Relaxed surfaces of ScSnAu2 (Fm-3m)

Miller indices refer to the conventional cell with roughly a = 6.7 Å. A slab's termination, or an adsorbate's site, needn't be the most stable one. Unless it was free, the lattice is the bulk crystal's, which may come from another functional.

A (111) slab (8 Au, 4 Sc and 4 Sn atoms), relaxed in r2SCAN with the first 6 atoms held:
16
Lattice="4.8045 0 0 -2.4023 4.1608 0 0 0 29.6107" pbc="T T F"
Sc 0 2.774 12.354
Au 2.402 1.387 13.334
Sn 0 0 14.315
Au 0 2.774 15.296
Sc 2.402 1.387 16.276
Au 0 0 17.257
Au 0 2.774 7.502
Au 2.402 1.387 7.684
Sc 0 0 8.378
Sn 2.402 1.387 10.52
Au 0 0 11.111
Sn 0 2.774 18.276
Au 2.402 1.387 19.164
Sc 0 0 20.342
Au 0 2.774 21.606
Sn 2.402 1.387 21.961

A (111) slab (16 Au, 8 Sc and 8 Sn atoms), relaxed in r2SCAN:
32
Lattice="4.8045 0 0 0 8.3217 0 0 0 30.5915" pbc="T T F"
Sn 0 2.697 7.691
Au 2.402 1.356 8.31
Au 0 5.407 8.609
Au 2.402 6.879 8.621
Sc 2.402 4.052 9.275
Sc 0 8.298 9.335
Au 0 2.745 10.571
Sn 2.402 1.291 11.323
Sn 0 5.574 11.436
Au 2.402 4.207 12.108
Au 0 8.26 12.203
Sc 2.402 6.889 13.3
Sc 0 2.815 13.447
Au 2.402 1.428 14.178
Au 0 5.517 14.4
Sn 0 0.027 15.247
Sn 2.402 4.133 15.344
Au 2.402 6.966 16.192
Au 0 2.733 16.413
Sc 2.402 1.346 17.145
Sc 0 5.593 17.292
Au 2.402 4.223 18.389
Au 0 8.275 18.484
Sn 2.402 6.909 19.155
Sn 0 2.87 19.269
Au 2.402 1.415 20.02
Sc 0 0.109 21.316
Sc 2.402 4.184 21.257
Au 0 5.603 21.97
Au 2.402 7.076 21.983
Au 0 2.805 22.281
Sn 2.402 1.464 22.901

A (110) slab (12 Au, 6 Sc and 6 Sn atoms), relaxed in r2SCAN:
24
Lattice="4.8045 0 0 0 6.7946 0 0 0 26.9113" pbc="T T F"
Au 2.402 1.529 7.296
Sn 0 3.397 7.329
Au 2.402 5.266 7.296
Sc 0 0 7.806
Sc 2.402 3.397 9.494
Sn 2.402 0 9.9
Au 0 1.891 10.008
Au 0 4.904 10.008
Au 2.402 1.848 12.056
Au 2.402 4.947 12.056
Sc 0 0 12.217
Sn 0 3.397 12.563
Sn 2.402 0 14.348
Sc 2.402 3.397 14.695
Au 0 1.549 14.855
Au 0 5.245 14.855
Au 2.402 1.507 16.903
Au 2.402 5.288 16.903
Sn 0 3.397 17.012
Sc 0 0 17.417
Sc 2.402 3.397 19.105
Sn 2.402 0 19.582
Au 0 1.868 19.615
Au 0 4.926 19.615

A (331) slab (14 Au, 7 Sc and 7 Sn atoms), relaxed in r2SCAN with the first 10 atoms held:
28
Lattice="4.8045 0 0 2.4023 10.4712 0 0 0 25.4218" pbc="T T F"
Sc 4.805 7.716 10.957
Au 2.402 6.062 11.347
Sn 4.805 4.409 11.737
Au 2.402 2.756 12.126
Sc 4.805 1.102 12.516
Au 4.805 9.92 12.906
Sn 2.402 8.267 13.295
Au 4.805 6.613 13.685
Sc 2.402 4.96 14.075
Au 4.805 3.307 14.465
Au 2.398 1.455 7.78
Au 4.801 2.863 8.145
Au 4.802 8.857 8.097
Sc 2.4 10.423 8.104
Sn 2.403 7.199 8.619
Au 4.805 5.55 8.981
Sc 2.401 3.888 9.365
Sn 2.403 0.551 10.357
Au 2.403 9.414 10.658
Sn 2.402 1.621 14.786
Au 2.403 10.328 15.16
Sc 4.804 8.577 15.769
Sn 4.804 5.414 16.49
Au 2.402 7.014 16.621
Sc 4.803 2.122 17.032
Au 2.401 3.645 16.955
Au 2.403 0.541 17.452
Sn 2.403 9.513 17.876

A (211) slab (16 Au, 8 Sc and 8 Sn atoms), relaxed in r2SCAN with the first 16 atoms held:
32
Lattice="4.8045 0 0 0 11.7686 0 0 0 24.6086" pbc="T T F"
Au 0 0.981 10.224
Sc 0 3.923 10.224
Au 0 6.865 10.224
Sn 0 9.807 10.224
Sc 2.402 0 11.611
Au 2.402 2.942 11.611
Sn 2.402 5.884 11.611
Au 2.402 8.826 11.611
Sn 0 1.961 12.998
Au 0 4.904 12.998
Sc 0 7.846 12.998
Au 0 10.788 12.998
Au 2.402 0.981 14.385
Sc 2.402 3.923 14.385
Au 2.402 6.865 14.385
Sn 2.402 9.807 14.385
Sn 0 5.894 7.508
Au 0 8.733 7.633
Au 0 2.884 7.652
Sc 0 11.65 7.719
Au 2.402 10.301 8.022
Au 2.402 4.617 8.084
Sn 2.402 1.698 8.536
Sc 2.402 7.536 8.794
Sc 0 0.31 15.815
Sn 0 6.147 16.073
Au 0 3.228 16.525
Au 0 9.313 16.587
Sc 2.402 7.965 16.89
Au 2.402 4.962 16.957
Au 2.402 10.881 16.976
Sn 2.402 1.951 17.1
